Relaxed structures from a DFT study of the 180° domain wall on (11-20) in wurtzite ZnO

They can include metastable forms and reference structures, such as a clean host or a free molecule. Learned potentials proposed many of the starting structures, and made any amorphous part.

The unit cell (ZnO), relaxed in r2SCAN+rVV10:
{"group": "P6_3mc", "cell": {"a": 3.161, "c": 5.303}, "sites": [["O", "2b", "1/3", "2/3", 0.4345], ["Zn", "2b", "1/3", "2/3", 0.0655]]}

The unit cell (ZnO), relaxed in LDA:
{"group": "P6_3mc", "cell": {"a": 3.124, "c": 5.258}, "sites": [["O", "2b", "1/3", "2/3", 0.4339], ["Zn", "2b", "1/3", "2/3", 0.0661]]}

The unit cell (ZnO), relaxed in HSE06:
{"group": "P6_3mc", "cell": {"a": 3.185, "c": 5.318}, "sites": [["O", "2b", "1/3", "2/3", 0.4355], ["Zn", "2b", "1/3", "2/3", 0.0645]]}

The unit cell (ZnO), relaxed in r2SCAN:
{"group": "P6_3mc", "cell": {"a": 3.171, "c": 5.315}, "sites": [["O", "2b", "1/3", "2/3", 0.4347], ["Zn", "2b", "1/3", "2/3", 0.0653]]}

The unit cell (ZnO), relaxed in PBEsol:
{"group": "P6_3mc", "cell": {"a": 3.165, "c": 5.317}, "sites": [["O", "2b", "1/3", "2/3", 0.4343], ["Zn", "2b", "1/3", "2/3", 0.0657]]}
